Relaxed structures from a DFT study of a neutral Sn atom on Ge's site in clean Ge(001)-2×1

They can include metastable forms and reference structures, such as a clean host or a free molecule. Learned potentials proposed many of the starting structures, and made any amorphous part.

A slab (Ge111H16Sn), relaxed in r2SCAN+rVV10 with the first 32 atoms held:
128
Lattice="11.3144 0 0 0 11.3144 0 0 0 32.5" pbc="T T F"
H 3.415 0.586 6
H 9.072 0.586 6
H 5.071 2.242 6
H 10.728 2.242 6
H 0.586 3.415 6
H 6.244 3.415 6
H 2.242 5.071 6
H 7.899 5.071 6
H 3.415 6.244 6
H 9.072 6.244 6
H 5.071 7.899 6
H 10.728 7.899 6
H 0.586 9.072 6
H 6.244 9.072 6
H 2.242 10.728 6
H 7.899 10.728 6
Ge 4.243 1.414 7
Ge 9.9 1.414 7
Ge 1.414 4.243 7
Ge 7.072 4.243 7
Ge 4.243 7.072 7
Ge 9.9 7.072 7
Ge 1.414 9.9 7
Ge 7.072 9.9 7
Ge 0 0 8.414
Ge 5.657 0 8.414
Ge 2.829 2.829 8.414
Ge 8.486 2.829 8.414
Ge 0 5.657 8.414
Ge 5.657 5.657 8.414
Ge 2.829 8.486 8.414
Ge 8.486 8.486 8.414
Ge 1.414 1.414 9.817
Ge 7.072 1.414 9.825
Ge 4.243 4.242 9.825
Ge 9.901 4.243 9.817
Ge 1.414 7.072 9.825
Ge 7.071 7.072 9.817
Ge 4.243 9.901 9.817
Ge 9.9 9.9 9.825
Ge 2.829 0 11.225
Ge 8.486 0 11.238
Ge 0.001 2.828 11.224
Ge 5.658 2.829 11.24
Ge 2.829 5.657 11.238
Ge 8.486 5.658 11.223
Ge 0 8.486 11.24
Ge 5.656 8.486 11.224
Ge 4.238 1.408 12.645
Ge 9.907 1.42 12.643
Ge 1.41 4.236 12.643
Ge 7.08 4.249 12.644
Ge 4.248 7.078 12.644
Ge 9.893 7.065 12.644
Ge 1.42 9.906 12.645
Ge 7.066 9.894 12.643
Ge 0.011 0.012 14.057
Ge 2.824 2.823 14.058
Ge 8.494 2.834 14.056
Ge 11.301 5.643 14.054
Ge 5.671 5.671 14.054
Ge 2.833 8.491 14.058
Ge 8.479 8.481 14.057
Ge 5.647 11.301 14.057
Ge 7.07 1.41 15.443
Ge 4.252 4.248 15.44
Ge 1.404 7.068 15.44
Ge 9.9 9.906 15.444
Ge 1.418 1.417 15.496
Ge 9.9 4.236 15.497
Ge 7.075 7.076 15.496
Ge 4.242 9.894 15.496
Ge 5.663 2.83 16.843
Ge 2.828 5.659 16.834
Ge 11.306 8.484 16.845
Ge 8.486 0.002 16.851
Ge 0.003 2.826 16.926
Ge 8.487 5.656 16.916
Ge 5.658 8.485 16.926
Ge 2.83 11.313 16.916
Ge 4.276 1.44 18.288
Ge 9.877 1.383 18.307
Ge 7.051 4.216 18.296
Ge 1.455 4.27 18.291
Ge 4.207 7.042 18.293
Ge 9.922 7.094 18.3
Ge 1.384 9.87 18.287
Ge 7.099 9.93 18.304
Ge 5.712 0.065 19.716
Ge 2.865 2.85 19.705
Ge 8.468 2.811 19.719
Ge 5.584 5.585 19.701
Ge 0.076 5.724 19.702
Ge 2.796 8.465 19.707
Ge 8.504 8.504 19.72
Ge 11.265 11.244 19.717
Ge 1.409 1.392 20.997
Ge 9.984 4.238 20.99
Ge 6.964 7.097 20.988
Ge 4.232 9.943 21.001
Ge 7.098 1.437 21.247
Ge 4.225 4.214 21.249
Ge 1.442 7.091 21.248
Ge 9.883 9.868 21.249
Ge 2.819 0.014 22.405
Ge 0.026 2.802 22.383
Ge 5.608 8.529 22.39
Sn 8.474 5.673 22.566
Ge 5.642 2.8 22.72
Ge 2.834 5.651 22.699
Ge 0.029 8.5 22.72
Ge 8.492 11.31 22.685
Ge 4.301 1.196 24.027
Ge 10.04 1.432 23.97
Ge 1.288 4.211 23.997
Ge 4.39 7.067 24.01
Ge 6.956 9.855 23.962
Ge 1.39 10.095 24.018
Ge 6.904 4.282 24.26
Ge 10.107 7.004 24.27
Ge 2.159 2.075 24.795
Ge 7.893 7.757 24.841
Ge 3.529 9.203 24.797
Ge 9.113 3.527 24.85
Ge 0.402 0.465 25.616
Ge 5.283 10.815 25.617
Ge 10.943 5.103 25.699
Ge 6.066 6.179 25.695

A slab (Ge111H16Sn), relaxed in r2SCAN+rVV10 with the first 32 atoms held:
128
Lattice="11.3144 0 0 0 11.3144 0 0 0 32.5" pbc="T T F"
H 3.415 0.586 6
H 9.072 0.586 6
H 5.071 2.242 6
H 10.728 2.242 6
H 0.586 3.415 6
H 6.244 3.415 6
H 2.242 5.071 6
H 7.899 5.071 6
H 3.415 6.244 6
H 9.072 6.244 6
H 5.071 7.899 6
H 10.728 7.899 6
H 0.586 9.072 6
H 6.244 9.072 6
H 2.242 10.728 6
H 7.899 10.728 6
Ge 4.243 1.414 7
Ge 9.9 1.414 7
Ge 1.414 4.243 7
Ge 7.072 4.243 7
Ge 4.243 7.072 7
Ge 9.9 7.072 7
Ge 1.414 9.9 7
Ge 7.072 9.9 7
Ge 0 0 8.414
Ge 5.657 0 8.414
Ge 2.829 2.829 8.414
Ge 8.486 2.829 8.414
Ge 0 5.657 8.414
Ge 5.657 5.657 8.414
Ge 2.829 8.486 8.414
Ge 8.486 8.486 8.414
Ge 1.414 1.414 9.818
Ge 7.071 1.414 9.825
Ge 4.243 4.243 9.821
Ge 9.9 4.243 9.819
Ge 1.414 7.071 9.825
Ge 7.072 7.072 9.818
Ge 4.243 9.9 9.819
Ge 9.9 9.9 9.823
Ge 2.828 0 11.227
Ge 8.487 -0.001 11.237
Ge 0 2.828 11.227
Ge 5.655 2.831 11.235
Ge 2.831 5.655 11.235
Ge 8.486 5.658 11.227
Ge -0.001 8.486 11.237
Ge 5.658 8.486 11.227
Ge 4.237 1.413 12.642
Ge 9.905 1.417 12.645
Ge 1.413 4.237 12.642
Ge 7.072 4.249 12.643
Ge 4.249 7.072 12.643
Ge 9.896 7.068 12.645
Ge 1.417 9.905 12.645
Ge 7.068 9.896 12.645
Ge 0.003 0.003 14.062
Ge 5.654 0.003 14.052
Ge 2.817 2.816 14.061
Ge 8.491 2.839 14.051
Ge 0.003 5.654 14.052
Ge 5.662 5.662 14.062
Ge 2.839 8.491 14.051
Ge 8.476 8.476 14.06
Ge 1.409 1.408 15.499
Ge 7.075 1.42 15.451
Ge 4.238 4.238 15.452
Ge 9.905 4.246 15.473
Ge 1.419 7.076 15.451
Ge 7.07 7.069 15.498
Ge 4.247 9.904 15.473
Ge 9.895 9.896 15.456
Ge 8.483 0.002 16.859
Ge 5.657 2.83 16.857
Ge 11.296 2.829 16.906
Ge 2.828 5.657 16.857
Ge 8.506 5.656 16.905
Ge 0.002 8.485 16.86
Ge 5.657 8.505 16.905
Ge 2.83 11.295 16.906
Ge 4.266 1.413 18.284
Ge 9.873 1.39 18.309
Ge 7.075 4.22 18.283
Ge 1.413 4.264 18.284
Ge 4.221 7.073 18.281
Ge 9.928 7.094 18.309
Ge 1.392 9.873 18.31
Ge 7.095 9.926 18.31
Ge 5.709 5.709 19.646
Ge 5.674 0.018 19.731
Ge 2.823 2.822 19.651
Ge 8.427 2.77 19.73
Ge 0.018 5.673 19.731
Ge 2.772 8.424 19.73
Ge 8.556 8.555 19.727
Ge 11.286 11.286 19.726
Ge 1.416 1.424 21.03
Ge 9.871 4.22 21.037
Ge 7.112 7.12 21.033
Ge 4.213 9.878 21.037
Ge 7.068 1.369 21.261
Sn 4.274 4.27 21.271
Ge 1.373 7.064 21.261
Ge 9.926 9.923 21.253
Ge 2.828 0.009 22.429
Ge 0.003 2.839 22.43
Ge 8.476 5.654 22.433
Ge 5.647 8.486 22.433
Ge 11.306 8.494 22.711
Ge 8.5 11.302 22.712
Ge 5.733 2.747 22.802
Ge 2.752 5.729 22.803
Ge 9.884 1.569 24.036
Ge 9.747 7.085 24.034
Ge 7.102 9.735 24.039
Ge 1.577 9.871 24.038
Ge 4.1 1.404 24.065
Ge 1.421 4.088 24.071
Ge 7.257 4.205 24.076
Ge 4.218 7.248 24.073
Ge 0.708 0.695 24.821
Ge 6.358 6.345 24.835
Ge 10.6 4.945 24.852
Ge 4.962 10.583 24.852
Ge 8.051 8.035 25.643
Ge 2.396 2.38 25.66
Ge 8.941 3.252 25.676
Ge 3.263 8.93 25.676

A slab (Ge111H16Sn), relaxed in r2SCAN+rVV10 with the first 32 atoms held:
128
Lattice="11.3144 0 0 0 11.3144 0 0 0 32.5" pbc="T T F"
H 3.415 0.586 6
H 9.072 0.586 6
H 5.071 2.242 6
H 10.728 2.242 6
H 0.586 3.415 6
H 6.244 3.415 6
H 2.242 5.071 6
H 7.899 5.071 6
H 3.415 6.244 6
H 9.072 6.244 6
H 5.071 7.899 6
H 10.728 7.899 6
H 0.586 9.072 6
H 6.244 9.072 6
H 2.242 10.728 6
H 7.899 10.728 6
Ge 4.243 1.414 7
Ge 9.9 1.414 7
Ge 1.414 4.243 7
Ge 7.072 4.243 7
Ge 4.243 7.072 7
Ge 9.9 7.072 7
Ge 1.414 9.9 7
Ge 7.072 9.9 7
Ge 0 0 8.414
Ge 5.657 0 8.414
Ge 2.829 2.829 8.414
Ge 8.486 2.829 8.414
Ge 0 5.657 8.414
Ge 5.657 5.657 8.414
Ge 2.829 8.486 8.414
Ge 8.486 8.486 8.414
Ge 1.414 1.414 9.819
Ge 7.072 1.414 9.825
Ge 4.243 4.243 9.821
Ge 9.9 4.243 9.819
Ge 1.415 7.071 9.825
Ge 7.071 7.072 9.818
Ge 4.243 9.9 9.819
Ge 9.9 9.9 9.823
Ge 2.828 0 11.228
Ge 8.487 -0.001 11.237
Ge 0 2.828 11.227
Ge 5.655 2.831 11.235
Ge 2.831 5.655 11.235
Ge 8.486 5.658 11.227
Ge -0.001 8.486 11.237
Ge 5.658 8.486 11.227
Ge 4.237 1.414 12.643
Ge 9.904 1.418 12.646
Ge 1.414 4.236 12.642
Ge 7.073 4.249 12.642
Ge 4.248 7.072 12.643
Ge 9.896 7.069 12.646
Ge 1.418 9.904 12.645
Ge 7.069 9.895 12.645
Ge 0.01 0.01 14.06
Ge 2.823 2.824 14.062
Ge 8.483 2.832 14.052
Ge 11.31 5.647 14.051
Ge 5.669 5.669 14.061
Ge 2.832 8.483 14.052
Ge 8.483 8.483 14.062
Ge 5.648 11.309 14.051
Ge 1.417 1.415 15.498
Ge 7.065 1.411 15.451
Ge 4.247 4.249 15.452
Ge 9.897 4.238 15.473
Ge 1.409 7.067 15.451
Ge 7.078 7.076 15.499
Ge 4.241 9.895 15.473
Ge 9.904 9.906 15.456
Ge 8.484 0.005 16.86
Ge 5.654 2.829 16.857
Ge 11.297 2.828 16.905
Ge 2.829 5.66 16.858
Ge 8.505 5.655 16.906
Ge -0.001 8.485 16.859
Ge 5.658 8.503 16.907
Ge 2.83 11.294 16.905
Ge 4.266 1.41 18.283
Ge 9.876 1.391 18.312
Ge 7.074 4.218 18.282
Ge 1.414 4.265 18.281
Ge 4.223 7.072 18.286
Ge 9.928 7.093 18.311
Ge 1.392 9.871 18.308
Ge 7.097 9.926 18.309
Ge 2.777 2.777 19.647
Ge 5.717 0.058 19.73
Ge 8.468 2.813 19.732
Ge 0.062 5.713 19.73
Ge 5.666 5.66 19.652
Ge 2.812 8.468 19.731
Ge 8.514 8.513 19.728
Ge 11.248 11.242 19.727
Ge 1.36 1.38 21.033
Ge 9.915 4.28 21.037
Ge 7.054 7.076 21.032
Ge 4.258 9.937 21.036
Ge 7.119 1.415 21.261
Sn 4.219 4.209 21.271
Ge 1.424 7.111 21.26
Ge 9.881 9.871 21.253
Ge 2.826 0.02 22.435
Ge 11.304 2.844 22.432
Ge 8.471 5.667 22.433
Ge 5.636 8.489 22.43
Ge 11.31 8.491 22.712
Ge 8.502 11.296 22.711
Ge 5.742 2.749 22.803
Ge 2.76 5.729 22.802
Ge 10.071 1.374 24.04
Ge 9.948 6.898 24.045
Ge 6.927 9.9 24.03
Ge 1.412 10.046 24.032
Ge 4.298 1.217 24.082
Ge 1.248 4.251 24.067
Ge 7.092 4.378 24.065
Ge 4.403 7.053 24.073
Ge 2.156 2.112 24.832
Ge 7.807 7.762 24.819
Ge 9.226 3.513 24.853
Ge 3.551 9.189 24.852
Ge 0.461 0.427 25.641
Ge 10.887 5.206 25.678
Ge 6.116 6.081 25.659
Ge 5.25 10.843 25.677

A slab (Ge111H16Sn), relaxed in r2SCAN+rVV10 with the first 32 atoms held:
128
Lattice="11.3144 0 0 0 11.3144 0 0 0 32.5" pbc="T T F"
H 3.415 0.586 6
H 9.072 0.586 6
H 5.071 2.242 6
H 10.728 2.242 6
H 0.586 3.415 6
H 6.244 3.415 6
H 2.242 5.071 6
H 7.899 5.071 6
H 3.415 6.244 6
H 9.072 6.244 6
H 5.071 7.899 6
H 10.728 7.899 6
H 0.586 9.072 6
H 6.244 9.072 6
H 2.242 10.728 6
H 7.899 10.728 6
Ge 4.243 1.414 7
Ge 9.9 1.414 7
Ge 1.414 4.243 7
Ge 7.072 4.243 7
Ge 4.243 7.072 7
Ge 9.9 7.072 7
Ge 1.414 9.9 7
Ge 7.072 9.9 7
Ge 0 0 8.414
Ge 5.657 0 8.414
Ge 2.829 2.829 8.414
Ge 8.486 2.829 8.414
Ge 0 5.657 8.414
Ge 5.657 5.657 8.414
Ge 2.829 8.486 8.414
Ge 8.486 8.486 8.414
Ge 1.414 1.414 9.817
Ge 7.071 1.414 9.826
Ge 4.243 4.243 9.825
Ge 9.9 4.243 9.818
Ge 1.414 7.071 9.826
Ge 7.072 7.072 9.815
Ge 4.243 9.9 9.818
Ge 9.901 9.9 9.825
Ge 2.827 0 11.224
Ge 8.487 0 11.24
Ge 0 2.828 11.224
Ge 5.657 2.828 11.24
Ge 2.829 5.656 11.24
Ge 8.484 5.659 11.222
Ge 0.001 8.486 11.24
Ge 5.66 8.485 11.223
Ge 4.236 1.407 12.645
Ge 9.907 1.421 12.645
Ge 1.408 4.235 12.645
Ge 7.076 4.252 12.642
Ge 4.253 7.075 12.642
Ge 9.892 7.066 12.642
Ge 1.421 9.906 12.646
Ge 7.067 9.892 12.643
Ge 0.006 0.006 14.059
Ge 2.817 2.815 14.059
Ge 8.499 2.848 14.052
Ge 5.661 5.661 14.062
Ge 11.304 5.651 14.053
Ge 2.848 8.498 14.052
Ge 8.475 8.474 14.059
Ge 5.65 11.305 14.054
Ge 7.072 1.425 15.428
Ge 1.421 7.074 15.427
Ge 9.896 9.898 15.448
Ge 1.413 1.409 15.5
Ge 4.235 4.237 15.451
Ge 9.903 4.247 15.5
Ge 7.07 7.066 15.497
Ge 4.251 9.9 15.5
Ge 8.479 0.017 16.833
Ge 5.656 2.819 16.846
Ge 2.812 5.655 16.843
Ge 0.017 8.485 16.833
Ge 0.001 2.828 16.923
Ge 8.485 5.658 16.927
Ge 5.662 8.48 16.927
Ge 2.833 11.311 16.923
Ge 4.271 1.435 18.307
Ge 9.87 1.389 18.296
Ge 7.045 4.202 18.297
Ge 1.438 4.265 18.31
Ge 4.202 7.037 18.29
Ge 9.951 7.098 18.282
Ge 1.396 9.867 18.3
Ge 7.1 9.946 18.286
Ge 5.679 0.016 19.728
Ge 8.428 2.766 19.725
Ge 2.877 2.871 19.727
Ge 5.572 5.574 19.687
Ge 0.018 5.679 19.727
Ge 2.773 8.419 19.724
Ge 8.632 8.626 19.656
Ge 11.302 11.3 19.704
Ge 1.409 1.44 21.012
Ge 9.882 4.211 21.029
Ge 4.178 9.911 21.028
Sn 7.098 7.14 21.078
Ge 9.961 9.943 21.247
Ge 7.055 1.384 21.251
Ge 4.25 4.233 21.258
Ge 1.4 7.038 21.252
Ge 2.784 0.024 22.404
Ge 0 2.828 22.405
Ge 8.552 5.566 22.546
Ge 5.536 8.606 22.556
Ge 8.505 0 22.703
Ge 5.668 2.812 22.713
Ge 2.835 5.647 22.712
Ge 0.017 8.479 22.706
Ge 4.105 1.379 23.988
Ge 9.903 1.564 24.02
Ge 1.445 4.061 24.009
Ge 1.599 9.846 24.032
Ge 7.239 4.14 24.113
Ge 9.807 7.083 24.092
Ge 4.197 7.197 24.098
Ge 7.155 9.766 24.109
Ge 0.73 0.676 24.787
Ge 6.368 6.314 24.812
Ge 10.65 4.945 24.875
Ge 5.01 10.587 24.863
Ge 2.418 2.355 25.607
Ge 8.052 7.993 25.644
Ge 8.97 3.205 25.71
Ge 3.259 8.916 25.708

A slab (Ge111H16Sn), relaxed in r2SCAN+rVV10 with the first 32 atoms held:
128
Lattice="11.3144 0 0 0 11.3144 0 0 0 32.5" pbc="T T F"
H 3.415 0.586 6
H 9.072 0.586 6
H 5.071 2.242 6
H 10.728 2.242 6
H 0.586 3.415 6
H 6.244 3.415 6
H 2.242 5.071 6
H 7.899 5.071 6
H 3.415 6.244 6
H 9.072 6.244 6
H 5.071 7.899 6
H 10.728 7.899 6
H 0.586 9.072 6
H 6.244 9.072 6
H 2.242 10.728 6
H 7.899 10.728 6
Ge 4.243 1.414 7
Ge 9.9 1.414 7
Ge 1.414 4.243 7
Ge 7.072 4.243 7
Ge 4.243 7.072 7
Ge 9.9 7.072 7
Ge 1.414 9.9 7
Ge 7.072 9.9 7
Ge 0 0 8.414
Ge 5.657 0 8.414
Ge 2.829 2.829 8.414
Ge 8.486 2.829 8.414
Ge 0 5.657 8.414
Ge 5.657 5.657 8.414
Ge 2.829 8.486 8.414
Ge 8.486 8.486 8.414
Ge 1.414 1.414 9.817
Ge 7.072 1.414 9.825
Ge 4.243 4.242 9.825
Ge 9.9 4.243 9.818
Ge 1.415 7.071 9.825
Ge 7.071 7.072 9.815
Ge 4.243 9.9 9.818
Ge 9.901 9.9 9.825
Ge 2.829 0.002 11.225
Ge 8.487 0 11.24
Ge 0 2.828 11.225
Ge 5.657 2.828 11.24
Ge 2.829 5.656 11.24
Ge 8.484 5.66 11.222
Ge 0.001 8.486 11.24
Ge 5.658 8.484 11.223
Ge 4.237 1.408 12.646
Ge 9.908 1.42 12.646
Ge 1.408 4.235 12.645
Ge 7.078 4.251 12.642
Ge 4.251 7.076 12.644
Ge 9.891 7.067 12.643
Ge 1.422 9.907 12.644
Ge 7.068 9.89 12.642
Ge 0.014 0.011 14.06
Ge 2.823 2.823 14.06
Ge 8.493 2.839 14.054
Ge 11.296 5.644 14.052
Ge 5.669 5.667 14.059
Ge 2.838 8.492 14.055
Ge 8.483 8.483 14.062
Ge 5.646 11.295 14.052
Ge 7.067 1.41 15.428
Ge 4.244 4.249 15.449
Ge 1.402 7.072 15.429
Ge 1.422 1.414 15.5
Ge 9.898 4.238 15.5
Ge 7.079 7.071 15.497
Ge 4.246 9.89 15.499
Ge 9.905 9.909 15.452
Ge 8.488 0.021 16.843
Ge 5.654 2.813 16.835
Ge 2.812 5.668 16.835
Ge 0.005 8.486 16.848
Ge 0.004 2.825 16.924
Ge 8.487 5.656 16.927
Ge 5.666 8.479 16.927
Ge 2.835 11.307 16.923
Ge 4.276 1.429 18.303
Ge 9.882 1.391 18.313
Ge 7.047 4.19 18.282
Ge 1.444 4.27 18.296
Ge 4.201 7.042 18.289
Ge 9.941 7.094 18.301
Ge 1.396 9.869 18.306
Ge 7.11 9.94 18.287
Ge 5.731 0.054 19.724
Ge 2.842 2.838 19.708
Ge 8.467 2.813 19.729
Ge 5.52 5.509 19.659
Ge 0.068 5.711 19.726
Ge 2.815 8.466 19.731
Ge 8.566 8.569 19.689
Ge 11.276 11.261 19.728
Ge 1.368 1.434 21.016
Ge 9.914 4.282 21.033
Ge 4.217 9.988 21.028
Sn 6.977 7.069 21.083
Ge 4.21 4.171 21.247
Ge 7.117 1.421 21.251
Ge 1.455 7.079 21.251
Ge 9.92 9.882 21.257
Ge 2.79 0.068 22.413
Ge 11.289 2.844 22.412
Ge 8.558 5.624 22.548
Ge 5.506 8.63 22.568
Ge 5.68 2.803 22.706
Ge 2.839 5.623 22.701
Ge 0.03 8.463 22.713
Ge 8.508 11.295 22.71
Ge 4.334 1.211 24.043
Ge 10.107 1.344 24.021
Ge 1.288 4.21 24.014
Ge 1.481 10.012 23.981
Ge 7.101 4.313 24.082
Ge 4.399 6.947 24.117
Ge 10.039 6.881 24.123
Ge 6.974 9.915 24.089
Ge 2.186 2.066 24.78
Ge 7.862 7.743 24.804
Ge 3.591 9.099 24.848
Ge 9.237 3.456 24.875
Ge 0.51 0.378 25.609
Ge 6.184 6.059 25.644
Ge 10.969 5.14 25.712
Ge 5.259 10.851 25.708

A slab (Ge111H16Sn), relaxed in r2SCAN+rVV10 with the first 32 atoms held:
128
Lattice="11.3144 0 0 0 11.3144 0 0 0 32.5" pbc="T T F"
H 3.415 0.586 6
H 9.072 0.586 6
H 5.071 2.242 6
H 10.728 2.242 6
H 0.586 3.415 6
H 6.244 3.415 6
H 2.242 5.071 6
H 7.899 5.071 6
H 3.415 6.244 6
H 9.072 6.244 6
H 5.071 7.899 6
H 10.728 7.899 6
H 0.586 9.072 6
H 6.244 9.072 6
H 2.242 10.728 6
H 7.899 10.728 6
Ge 4.243 1.414 7
Ge 9.9 1.414 7
Ge 1.414 4.243 7
Ge 7.072 4.243 7
Ge 4.243 7.072 7
Ge 9.9 7.072 7
Ge 1.414 9.9 7
Ge 7.072 9.9 7
Ge 0 0 8.414
Ge 5.657 0 8.414
Ge 2.829 2.829 8.414
Ge 8.486 2.829 8.414
Ge 0 5.657 8.414
Ge 5.657 5.657 8.414
Ge 2.829 8.486 8.414
Ge 8.486 8.486 8.414
Ge 1.414 1.414 9.819
Ge 7.071 1.417 9.824
Ge 4.246 4.242 9.824
Ge 9.897 4.244 9.817
Ge 1.415 7.072 9.825
Ge 7.073 7.069 9.817
Ge 4.242 9.899 9.819
Ge 9.901 9.901 9.825
Ge 2.827 -0.001 11.229
Ge 8.487 0.006 11.235
Ge 5.656 2.828 11.242
Ge 11.308 2.828 11.222
Ge 2.835 5.658 11.235
Ge 8.486 5.658 11.23
Ge 0.001 8.487 11.241
Ge 5.656 8.48 11.222
Ge 4.236 1.407 12.649
Ge 1.408 4.239 12.626
Ge 7.076 4.248 12.649
Ge 9.897 7.067 12.65
Ge 7.067 9.895 12.627
Ge 9.905 1.421 12.65
Ge 4.25 7.076 12.65
Ge 1.419 9.905 12.653
Ge 2.799 2.818 14.046
Ge 0.013 5.653 14.049
Ge 8.475 8.492 14.047
Ge 5.653 11.292 14.048
Ge 0.003 0.006 14.067
Ge 8.495 2.842 14.065
Ge 5.664 5.661 14.067
Ge 2.841 8.496 14.066
Ge 7.072 1.396 15.434
Ge 4.211 4.238 15.433
Ge 1.41 1.41 15.506
Ge 9.929 4.249 15.483
Ge 1.42 7.077 15.459
Ge 7.073 7.091 15.483
Ge 4.248 9.901 15.506
Ge 9.894 9.899 15.459
Ge 5.584 2.761 16.792
Ge 8.48 0 16.867
Ge 0 2.828 16.934
Ge 2.826 5.657 16.869
Ge 8.561 5.73 16.863
Ge 0.013 8.503 16.867
Ge 5.659 8.484 16.935
Ge 2.821 11.303 16.934
Ge 4.25 1.418 18.316
Ge 9.898 1.363 18.318
Sn 7.049 4.22 18.333
Ge 1.439 4.265 18.318
Ge 4.198 7.066 18.322
Ge 9.951 7.119 18.316
Ge 1.395 9.877 18.324
Ge 7.095 9.922 18.318
Ge 5.678 0.017 19.738
Ge 2.889 2.888 19.735
Ge 0.018 5.672 19.736
Ge 2.762 8.433 19.743
Ge 8.545 8.545 19.735
Ge 11.306 11.286 19.741
Ge 8.503 2.681 19.82
Ge 5.559 5.719 19.828
Ge 1.427 1.455 21.043
Ge 4.208 9.888 21.047
Ge 9.888 4.223 21.07
Ge 7.082 7.143 21.077
Ge 7.056 1.35 21.296
Ge 4.239 4.262 21.295
Ge 1.393 7.037 21.267
Ge 9.927 9.915 21.265
Ge 2.81 0.014 22.432
Ge 8.464 5.663 22.436
Ge 0.017 2.853 22.469
Ge 5.649 8.533 22.479
Ge 5.662 2.817 22.718
Ge 2.814 5.647 22.749
Ge 0.002 8.473 22.718
Ge 8.498 11.287 22.749
Ge 4.109 1.402 24.03
Ge 9.898 1.555 24.046
Ge 7.233 4.195 24.045
Ge 9.764 7.058 24.037
Ge 4.229 7.215 24.049
Ge 1.581 9.855 24.039
Ge 1.476 4.067 24.1
Ge 7.143 9.725 24.108
Ge 0.72 0.676 24.837
Ge 10.635 4.921 24.843
Ge 6.365 6.33 24.832
Ge 4.993 10.586 24.844
Ge 2.431 2.341 25.676
Ge 8.932 3.245 25.653
Ge 8.074 7.986 25.672
Ge 3.278 8.913 25.658

A slab (Ge111H16Sn), relaxed in r2SCAN+rVV10 with the first 32 atoms held:
128
Lattice="11.3144 0 0 0 11.3144 0 0 0 32.5" pbc="T T F"
H 3.415 0.586 6
H 9.072 0.586 6
H 5.071 2.242 6
H 10.728 2.242 6
H 0.586 3.415 6
H 6.244 3.415 6
H 2.242 5.071 6
H 7.899 5.071 6
H 3.415 6.244 6
H 9.072 6.244 6
H 5.071 7.899 6
H 10.728 7.899 6
H 0.586 9.072 6
H 6.244 9.072 6
H 2.242 10.728 6
H 7.899 10.728 6
Ge 4.243 1.414 7
Ge 9.9 1.414 7
Ge 1.414 4.243 7
Ge 7.072 4.243 7
Ge 4.243 7.072 7
Ge 9.9 7.072 7
Ge 1.414 9.9 7
Ge 7.072 9.9 7
Ge 0 0 8.414
Ge 5.657 0 8.414
Ge 2.829 2.829 8.414
Ge 8.486 2.829 8.414
Ge 0 5.657 8.414
Ge 5.657 5.657 8.414
Ge 2.829 8.486 8.414
Ge 8.486 8.486 8.414
Ge 1.413 1.413 9.819
Ge 7.071 1.417 9.824
Ge 4.246 4.242 9.824
Ge 9.897 4.244 9.817
Ge 1.415 7.072 9.825
Ge 7.072 7.068 9.817
Ge 4.242 9.9 9.819
Ge 9.901 9.901 9.825
Ge 2.828 -0.001 11.229
Ge 8.487 0.006 11.235
Ge 5.656 2.828 11.242
Ge 11.308 2.828 11.222
Ge 2.835 5.658 11.235
Ge 8.487 5.659 11.23
Ge 0.001 8.487 11.242
Ge 5.656 8.479 11.222
Ge 1.409 4.238 12.626
Ge 7.077 4.248 12.648
Ge 7.067 9.894 12.626
Ge 4.236 1.408 12.65
Ge 9.904 1.421 12.651
Ge 4.249 7.076 12.651
Ge 9.896 7.069 12.65
Ge 1.42 9.905 12.652
Ge 2.805 2.825 14.048
Ge 0.006 5.646 14.047
Ge 8.481 8.5 14.049
Ge 5.647 11.284 14.046
Ge 0.01 0.013 14.066
Ge 8.489 2.836 14.067
Ge 5.671 5.667 14.066
Ge 2.835 8.49 14.067
Ge 7.064 1.385 15.433
Ge 4.222 4.246 15.434
Ge 1.417 1.418 15.506
Ge 9.922 4.242 15.483
Ge 1.411 7.067 15.459
Ge 7.079 7.099 15.483
Ge 4.241 9.894 15.506
Ge 9.903 9.909 15.46
Ge 5.583 2.755 16.79
Ge 8.484 0.003 16.87
Ge 0 2.829 16.935
Ge 2.828 5.658 16.867
Ge 8.561 5.73 16.863
Ge 0.011 8.5 16.867
Ge 5.659 8.485 16.935
Ge 2.819 11.304 16.934
Ge 4.248 1.418 18.318
Ge 9.899 1.368 18.325
Sn 7.049 4.215 18.329
Ge 1.44 4.266 18.316
Ge 4.196 7.068 18.322
Ge 9.948 7.119 18.319
Ge 1.392 9.877 18.322
Ge 7.097 9.924 18.317
Ge 5.72 0.057 19.735
Ge 2.845 2.85 19.737
Ge 0.063 5.712 19.735
Ge 2.8 8.477 19.742
Ge 8.501 8.505 19.737
Ge 11.267 11.243 19.743
Ge 8.547 2.731 19.827
Ge 5.514 5.669 19.819
Ge 1.383 1.4 21.047
Ge 4.264 9.933 21.044
Ge 9.951 4.273 21.077
Ge 7.031 7.08 21.069
Ge 7.1 1.402 21.296
Ge 4.188 4.218 21.296
Ge 1.438 7.089 21.266
Ge 9.875 9.87 21.267
Ge 2.825 0.011 22.433
Ge 8.473 5.664 22.436
Ge 0.019 2.839 22.477
Ge 5.653 8.52 22.468
Ge 5.658 2.823 22.719
Ge 2.812 5.656 22.75
Ge 0.001 8.478 22.719
Ge 8.488 11.288 22.749
Ge 4.271 1.255 24.043
Ge 7.06 4.381 24.035
Ge 9.925 6.909 24.047
Ge 1.407 10.043 24.031
Ge 10.071 1.363 24.059
Ge 1.267 4.271 24.098
Ge 4.408 7.032 24.054
Ge 6.923 9.921 24.09
Ge 9.195 3.502 24.83
Ge 7.788 7.769 24.848
Ge 3.542 9.17 24.837
Ge 2.141 2.127 24.852
Ge 0.461 0.415 25.661
Ge 10.851 5.208 25.67
Ge 6.106 6.069 25.655
Ge 5.207 10.88 25.676
